Relaxed point defects in LiTaZr2Sn3O13 (P21)

Each is one defect in a periodic cell, named by the atoms that it adds and removes. Nearby atoms may have rearranged, and its site needn't be the most stable one. Unless it was free, the lattice is the bulk crystal's, which may come from another functional.

One interstitial H atom (HLi4O52Sn12Ta4Zr8, charge +1), loosely relaxed in r2SCAN:
81
Lattice="0 9.4934 0 -5.3716 0 9.2845 5.3779 0 9.2882" pbc="T T T"
O 0.47 8.314 1.543
O 0.521 3.6 1.566
Zr -0.435 2.409 2.852
Zr -0.457 7.116 2.899
O 1.064 1.108 3.27
O 1.031 5.831 3.295
O -1.952 1.388 4.07
O -1.972 6.135 4.077
O -0.335 3.674 4.474
O -0.328 8.442 4.465
Sn 1.406 4.709 5.02
Sn 1.415 9.489 5.022
Sn -1.715 0.018 5.562
O 2.853 1.324 5.576
Sn -1.719 4.751 5.566
O 2.832 6.045 5.576
O 0.001 0.953 6.204
O -0.006 5.695 6.19
O -2.946 1.167 6.84
O 1.616 3.639 6.774
O -2.947 5.917 6.825
O 1.62 8.394 6.766
O -1.368 8.363 7.332
O -1.368 3.622 7.358
Zr 3.127 2.376 7.496
Zr 3.129 7.116 7.458
O -4.129 3.552 8.043
Sn 0.302 4.722 7.976
O -4.152 8.298 8.036
Sn 0.298 9.441 7.985
Ta -2.671 2.387 8.297
Ta -2.678 7.144 8.287
O 1.976 1.068 8.588
O 1.984 5.824 8.576
O -0.888 1.325 8.925
O -0.905 6.073 8.917
O 3.668 3.65 9.01
O 3.656 8.386 8.992
Li 5.309 0.046 9.271
Li -5.34 2.423 9.266
Li 5.345 4.792 9.306
Li -5.356 7.152 9.265
O -3.666 1.253 9.586
O 0.916 3.732 9.632
O -3.658 6.006 9.566
O 0.887 8.458 9.657
O -1.996 8.173 10.005
O -1.979 3.357 10.072
Ta 2.685 0.009 10.271
Ta 2.682 4.787 10.275
O 4.15 1.17 10.54
Sn -0.229 2.346 10.532
O 4.153 5.928 10.549
Sn -0.298 7.066 10.569
Zr -3.13 4.74 11.088
Zr -3.256 9.408 11.063
O 1.368 1.239 11.248
O 1.357 6.01 11.249
O 2.941 3.55 11.734
O 2.938 8.289 11.745
O -1.605 6.007 11.794
O -1.408 1.03 11.862
H -0.775 0.29 12.122
O -0.016 3.3 12.343
O -0.039 8.131 12.354
Sn 1.733 2.395 13.005
O -2.831 3.652 12.983
Sn 1.704 7.155 13.005
O -2.852 8.425 12.978
Sn -1.425 7.087 13.543
Sn -1.373 2.412 13.611
O 0.337 1.31 14.084
O 0.327 6.071 14.079
O 1.955 3.763 14.496
O 1.957 8.517 14.496
O -1.006 3.501 15.308
O -1.024 8.224 15.257
Zr 0.435 0.033 15.716
Zr 0.459 4.814 15.727
O -0.522 1.232 17
O -0.517 5.984 17.011

One interstitial H atom (HLi4O52Sn12Ta4Zr8, charge -1), loosely relaxed in r2SCAN:
81
Lattice="0 9.4934 0 -5.3716 0 9.2845 5.3779 0 9.2882" pbc="T T T"
O 0.568 3.603 1.581
O 0.491 8.356 1.566
Zr -0.421 7.131 2.841
Zr -0.445 2.461 2.867
O 0.992 1.114 3.335
O 1.071 5.848 3.289
O -1.947 1.41 4.105
O -1.969 6.156 4.071
O -0.289 3.733 4.51
O -0.332 8.393 4.523
Sn 1.477 4.71 4.991
Sn 1.404 9.482 5.032
Sn -1.774 4.745 5.501
Sn -1.729 0.027 5.567
O 2.884 1.258 5.585
O 2.849 6.073 5.581
O -0.013 5.826 6.074
H 0 6.81 6.13
O 0.005 0.958 6.212
O 1.75 3.617 6.645
O -2.935 5.917 6.826
O 1.542 8.315 6.766
O -3 1.083 6.857
O -1.631 3.442 7.056
O -1.346 8.354 7.298
Zr 3.151 2.399 7.473
Zr 3.129 7.085 7.501
O -4.194 3.561 8.04
O -4.157 8.307 8.049
Sn 0.293 9.462 7.995
Sn 0.208 4.489 8.133
Ta -2.71 2.406 8.25
Ta -2.669 7.133 8.307
O 1.993 1.067 8.557
O 2.078 5.787 8.641
O -0.893 1.362 8.9
O -0.966 6.239 8.935
O 3.724 3.636 9.019
O 3.668 8.393 8.995
Li 5.358 0.054 9.284
Li -5.354 2.429 9.276
Li 5.356 4.802 9.322
Li -5.347 7.178 9.275
O -3.72 1.267 9.582
O -3.677 6.016 9.575
O 0.902 8.482 9.653
O -1.94 3.454 9.926
O 1.129 3.589 9.949
O -2.016 8.263 10.023
Ta 2.695 0.032 10.276
Ta 2.675 4.764 10.268
O 4.149 1.194 10.555
Sn -0.292 2.294 10.592
O 4.212 5.911 10.611
Sn -0.312 7.135 10.589
Zr -3.184 0.036 11.094
Zr -3.092 4.748 11.08
O 1.367 6.04 11.24
O 1.367 1.193 11.268
O 2.968 8.308 11.741
O -1.624 1.261 11.792
O 3.055 3.561 11.839
O -1.607 6.038 11.805
O -0.016 3.301 12.369
O -0.007 8.115 12.372
O -2.79 3.666 12.947
Sn 1.728 2.396 12.975
Sn 1.711 7.157 12.987
O -2.862 8.432 12.995
Sn -1.386 2.323 13.558
Sn -1.406 7.138 13.555
O 0.36 1.293 14.086
O 0.325 6.094 14.096
O 1.873 3.813 14.418
O 1.962 8.498 14.49
O -0.978 3.464 15.259
O -1.039 8.222 15.291
Zr 0.439 0.028 15.725
Zr 0.435 4.796 15.708
O -0.512 1.23 17.003
O -0.515 5.984 17.014

One interstitial H atom (HLi4O52Sn12Ta4Zr8, atomic moments summing to 0.9 μB), loosely relaxed in r2SCAN:
81
Lattice="0 9.4934 0 -5.3716 0 9.2845 5.3779 0 9.2882" pbc="T T T"
O 0.549 3.603 1.572
O 0.507 8.352 1.563
Zr -0.423 7.143 2.845
Zr -0.441 2.442 2.86
O 0.996 1.102 3.314
O 1.052 5.847 3.299
O -1.945 1.402 4.089
O -1.961 6.143 4.081
O -0.305 3.73 4.508
O -0.326 8.378 4.529
Sn 1.47 4.7 4.995
Sn 1.405 9.481 5.028
Sn -1.775 4.734 5.524
Sn -1.722 0.025 5.566
O 2.844 1.303 5.584
O 2.843 6.069 5.58
O 0.003 0.953 6.211
O -0.006 5.814 6.155
H -0.003 6.803 6.174
O 1.622 3.661 6.737
O -2.957 1.143 6.843
O -2.946 5.92 6.82
O 1.552 8.32 6.763
O -1.439 3.582 7.211
O -1.34 8.336 7.302
Zr 3.138 2.387 7.477
Zr 3.134 7.098 7.494
O -4.159 3.56 8.027
O -4.146 8.311 8.041
Sn 0.294 9.456 7.997
Sn 0.257 4.601 8.09
Ta -2.688 2.408 8.281
Ta -2.679 7.136 8.299
O 1.994 1.057 8.559
O 2.018 5.793 8.607
O -0.89 1.353 8.905
O -0.921 6.146 8.919
O 3.693 3.641 9.007
O 3.672 8.39 8.997
Li 5.362 0.059 9.288
Li -5.348 2.431 9.268
Li 5.353 4.797 9.311
Li -5.343 7.177 9.27
O -3.681 1.275 9.568
O -3.669 6.013 9.566
O 0.904 8.467 9.652
O 1.001 3.642 9.777
O -1.947 3.451 9.955
O -1.996 8.22 10.004
Ta 2.695 0.025 10.276
Ta 2.681 4.775 10.275
O 4.153 1.19 10.552
Sn -0.29 2.3 10.591
O 4.185 5.915 10.585
Sn -0.3 7.104 10.582
Zr -3.155 0.013 11.094
Zr -3.105 4.748 11.085
O 1.374 1.215 11.249
O 1.372 6.015 11.241
O 2.967 8.299 11.744
O -1.618 1.255 11.793
O 2.996 3.549 11.787
O -1.609 6.03 11.801
O -0.002 3.306 12.366
O 0.003 8.092 12.367
Sn 1.723 2.38 12.985
O -2.806 3.659 12.951
Sn 1.719 7.149 12.997
O -2.848 8.438 12.993
Sn -1.39 2.33 13.55
Sn -1.402 7.126 13.55
O 0.345 1.296 14.091
O 0.332 6.075 14.096
O 1.9 3.758 14.472
O 1.962 8.509 14.495
O -1.03 3.478 15.264
O -1.032 8.227 15.287
Zr 0.44 0.035 15.72
Zr 0.421 4.79 15.704
O -0.523 1.237 17.003
O -0.517 5.978 17.012
